Relaxed point defects in Se5Ca6As2Ga2 (R-3m)

Each is one defect in a periodic cell, named by the atoms that it adds and removes. Nearby atoms may have rearranged, and its site needn't be the most stable one. Unless it was free, the lattice is the bulk crystal's, which may come from another functional.

One Se vacancy (As14Ca42Ga14Se34), relaxed in r2SCAN+rVV10:
104
Lattice="-10.2554 -3.5526 0 8.2043 -7.1052 0 2.0511 1.1842 25.3968" pbc="T T T"
Se -4.102 -7.105 0.009
Se 0 -7.105 0.01
Se 4.101 -7.106 0.009
Se 8.204 -7.103 0.009
Se -6.153 -3.552 0.009
Se -2.049 -3.553 0.009
Se 2.051 -3.553 0.009
Ca -2.051 -8.286 1.739
Ca 2.048 -8.291 1.739
Ca -8.206 -4.735 1.736
Ca -4.1 -4.736 1.736
Ca 0.003 -4.738 1.739
Ca 4.102 -4.739 1.736
Ca -2.051 -1.184 1.733
Se -0.012 -9.479 3.472
Se -6.153 -5.921 3.462
Se -2.05 -5.907 3.472
Se 2.062 -5.929 3.472
Se 6.154 -5.925 3.468
Se -4.099 -2.366 3.468
Se -0.004 -2.367 3.468
Ca -4.099 -7.103 5.188
Ca 0 -7.105 5.189
Ca 4.127 -7.118 5.205
Ca -6.157 -3.551 5.188
Ca 2.052 -3.556 5.188
Ca -2.052 -3.525 5.205
Ca -0.023 -0.015 5.205
Se -2.055 -8.302 6.913
Se 2.064 -8.287 6.913
Se -4.098 -4.726 6.912
Se -0.008 -4.728 6.913
Se 4.11 -4.746 6.912
Se 2.04 -1.186 6.912
Ca 0.005 -9.474 8.634
Ca 6.154 -5.96 8.612
Ca -6.153 -5.921 8.631
Ca -2.054 -5.925 8.634
Ca 2.049 -5.917 8.634
Ca -4.069 -2.349 8.612
Ca -0.034 -2.35 8.612
As -4.104 -7.117 10.495
As 0 -7.105 10.508
As 4.105 -7.106 10.502
As -6.142 -3.548 10.495
As -2.051 -3.55 10.502
As 2.042 -3.545 10.495
As -0.002 -0.002 10.502
Ga -2.054 -8.291 11.48
Ga 2.054 -8.292 11.48
Ga -4.101 -4.744 11.476
Ga 0.001 -4.733 11.48
Ga 4.096 -4.734 11.476
Ga -2.051 -1.184 11.485
Ga 2.057 -1.181 11.476
Ga -2.051 -8.291 13.904
Ga 2.052 -8.288 13.904
Ga -4.101 -4.739 13.9
Ga -0.002 -4.736 13.904
Ga 4.1 -4.737 13.9
Ga -2.051 -1.184 13.908
Ga 2.052 -1.182 13.901
As 0.001 -9.473 14.88
As -2.051 -5.922 14.88
As 2.05 -5.921 14.88
As 6.152 -5.92 14.88
As -4.102 -2.37 14.88
As 0.001 -2.367 14.88
As 4.102 -2.368 14.878
Ca 0 -7.105 16.763
Ca 4.102 -7.105 16.763
Ca -6.153 -3.553 16.763
Ca -2.051 -3.552 16.763
Ca 2.051 -3.552 16.763
Ca 6.153 -3.552 16.763
Ca 0 0 16.763
Se -2.051 -8.289 18.488
Se 2.051 -8.289 18.488
Se -4.102 -4.737 18.488
Se 0 -4.737 18.488
Se 4.102 -4.737 18.488
Se -2.051 -1.184 18.488
Se 2.051 -1.184 18.488
Ca 0 -9.473 20.216
Ca -2.051 -5.921 20.216
Ca 2.051 -5.921 20.216
Ca 6.153 -5.921 20.216
Ca -4.102 -2.368 20.216
Ca 0 -2.368 20.216
Ca 4.102 -2.368 20.216
Se 0 -7.105 21.947
Se 4.102 -7.105 21.947
Se -6.153 -3.552 21.947
Se -2.051 -3.553 21.947
Se 2.051 -3.553 21.947
Se 6.153 -3.552 21.947
Se 0 0 21.947
Ca 2.051 -8.289 23.675
Ca -4.102 -4.737 23.676
Ca 0 -4.737 23.675
Ca 4.102 -4.737 23.675
Ca 8.204 -4.737 23.675
Ca -2.051 -1.185 23.675
Ca 2.051 -1.184 23.675
